Relaxed surfaces of Ni3Pt2 (Cmmm)

Miller indices refer to the conventional cell with roughly a = 18.7 Å, b = 3.8 Å, c = 3.6 Å. A slab's termination, or an adsorbate's site, needn't be the most stable one. Unless it was free, the lattice is the bulk crystal's, which may come from another functional.

A (511) slab (24 Ni and 16 Pt atoms, net moment 29 μB), relaxed in r2SCAN:
40
Lattice="5.1975 0 0 -1.5861 11.3986 0 0 0 20.7481" pbc="T T F"
Pt 0.864 0.525 7.137
Pt 0.684 9.588 7.149
Ni 3.491 0.572 7.165
Pt 4.714 2.844 7.169
Ni 2.142 2.869 7.203
Pt 3.38 5.174 7.212
Ni -0.489 7.342 7.239
Ni 2.021 7.364 7.249
Ni 3.29 9.637 7.191
Ni 0.797 5.186 7.259
Ni 0.784 8.115 9.25
Pt 2.238 1.37 9.321
Ni 4.842 1.381 9.284
Ni 3.495 3.712 9.324
Ni -0.461 5.902 9.325
Ni 2.143 5.902 9.28
Pt 3.383 8.111 9.314
Ni -0.577 10.444 9.256
Pt 2.009 10.442 9.334
Pt 0.888 3.699 9.403
Pt 0.908 6.649 11.345
Pt 3.61 2.238 11.434
Ni 2.257 4.446 11.423
Ni 3.499 6.636 11.425
Pt -0.442 8.978 11.427
Pt 3.399 11.305 11.414
Ni 1.012 2.233 11.499
Ni -0.348 4.446 11.468
Ni 2.152 8.967 11.464
Ni 0.787 11.303 11.492
Ni -0.225 2.984 13.499
Ni 2.285 3.006 13.51
Ni 0.999 5.163 13.489
Pt 3.613 5.174 13.536
Ni -0.346 7.479 13.545
Ni 3.703 0.711 13.557
Pt 1.112 0.76 13.599
Pt 2.279 7.504 13.579
Pt 0.932 9.823 13.611
Ni 3.503 9.776 13.583

A (511) slab with CO added as an adsorbate (1 C, 24 Ni, 1 O and 16 Pt atoms, net moment 28.7 μB), relaxed in r2SCAN with the first 20 atoms held:
42
Lattice="5.1975 0 0 -1.5861 11.3986 0 0 0 20.7481" pbc="T T F"
Pt 0.864 0.525 5.887
Ni 3.491 0.572 5.915
Pt 4.714 2.844 5.919
Pt 0.684 9.588 5.899
Ni 3.29 9.637 5.941
Ni 2.142 2.869 5.953
Ni 0.797 5.186 6.009
Pt 3.38 5.174 5.962
Ni -0.489 7.342 5.989
Ni 2.021 7.364 5.999
Ni 4.842 1.381 8.034
Ni 2.143 5.902 8.03
Ni 0.784 8.115 8
Ni -0.577 10.444 8.006
Pt 2.238 1.37 8.071
Ni 3.495 3.712 8.074
Ni -0.461 5.902 8.075
Pt 3.383 8.111 8.064
Pt 2.009 10.442 8.084
Pt 0.888 3.699 8.153
Pt 0.903 6.639 10.092
Ni 1.001 2.22 10.242
Pt 3.595 2.239 10.215
Ni -0.359 4.438 10.205
Ni 2.245 4.426 10.165
Ni 3.494 6.629 10.176
Pt -0.446 8.974 10.175
Ni 2.151 8.964 10.209
Ni 0.786 11.301 10.244
Pt 3.405 11.315 10.171
Ni 0.981 5.182 12.229
Ni 3.693 0.674 12.304
Ni -0.223 2.983 12.302
Ni 2.28 3.004 12.313
Pt 3.599 5.16 12.271
Ni -0.353 7.462 12.295
Pt 2.279 7.494 12.32
Ni 3.494 9.762 12.33
Pt 1.103 0.717 12.423
Pt 0.916 9.797 12.35
C 1.04 2.462 13.668
O 1.01 2.501 14.845

A (511) slab with CO added as an adsorbate (1 C, 24 Ni, 1 O and 16 Pt atoms, net moment 28.3 μB), relaxed in r2SCAN with the first 20 atoms held:
42
Lattice="5.1975 0 0 -1.5861 11.3986 0 0 0 20.7481" pbc="T T F"
Pt 0.864 0.525 5.887
Ni 3.491 0.572 5.915
Pt 4.714 2.844 5.919
Pt 0.684 9.588 5.899
Ni 3.29 9.637 5.941
Ni 2.142 2.869 5.953
Ni 0.797 5.186 6.009
Pt 3.38 5.174 5.962
Ni -0.489 7.342 5.989
Ni 2.021 7.364 5.999
Ni 4.842 1.381 8.034
Ni 2.143 5.902 8.03
Ni 0.784 8.115 8
Ni -0.577 10.444 8.006
Pt 2.238 1.37 8.071
Ni 3.495 3.712 8.074
Ni -0.461 5.902 8.075
Pt 3.383 8.111 8.064
Pt 2.009 10.442 8.084
Pt 0.888 3.699 8.153
Pt 0.893 6.641 10.096
Pt 3.595 2.224 10.185
Ni -0.361 4.431 10.211
Ni 2.236 4.434 10.178
Ni 3.49 6.638 10.172
Pt -0.438 8.99 10.176
Ni 2.153 8.965 10.208
Ni 0.778 11.308 10.237
Pt 3.395 11.312 10.173
Ni 0.999 2.218 10.258
Ni 0.974 5.151 12.235
Ni -0.298 2.966 12.31
Ni 2.262 3.028 12.262
Pt 3.597 5.176 12.273
Ni -0.356 7.483 12.297
Pt 2.263 7.496 12.32
Ni 3.513 9.728 12.333
Pt 0.942 9.832 12.344
Pt 1.105 0.733 12.441
Ni 3.665 0.745 12.354
C 4.801 1.576 13.656
O 4.737 1.645 14.832

A (511) slab with CO added as an adsorbate (1 C, 24 Ni, 1 O and 16 Pt atoms, net moment 28.4 μB), relaxed in r2SCAN with the first 20 atoms held:
42
Lattice="5.1975 0 0 -1.5861 11.3986 0 0 0 20.7481" pbc="T T F"
Pt 0.864 0.525 5.887
Ni 3.491 0.572 5.915
Pt 4.714 2.844 5.919
Pt 0.684 9.588 5.899
Ni 3.29 9.637 5.941
Ni 2.142 2.869 5.953
Ni 0.797 5.186 6.009
Pt 3.38 5.174 5.962
Ni -0.489 7.342 5.989
Ni 2.021 7.364 5.999
Ni 4.842 1.381 8.034
Ni 2.143 5.902 8.03
Ni 0.784 8.115 8
Ni -0.577 10.444 8.006
Pt 2.238 1.37 8.071
Ni 3.495 3.712 8.074
Ni -0.461 5.902 8.075
Pt 3.383 8.111 8.064
Pt 2.009 10.442 8.084
Pt 0.888 3.699 8.153
Pt 0.903 6.637 10.096
Ni 1 2.218 10.233
Pt 3.592 2.249 10.227
Ni -0.357 4.445 10.203
Ni 2.244 4.433 10.161
Ni 3.494 6.635 10.177
Pt -0.448 8.974 10.18
Ni 2.148 8.967 10.21
Ni 0.785 11.305 10.248
Pt 3.397 11.315 10.164
Ni 0.986 5.183 12.25
Ni 3.705 0.698 12.316
Ni -0.214 2.984 12.3
Ni 2.272 3 12.322
Pt 3.604 5.174 12.265
Ni -0.349 7.469 12.296
Pt 2.281 7.497 12.323
Ni 3.503 9.766 12.337
Pt 1.112 0.707 12.355
Pt 0.932 9.802 12.357
C 1.018 3.125 13.698
O 1.018 3.212 14.864
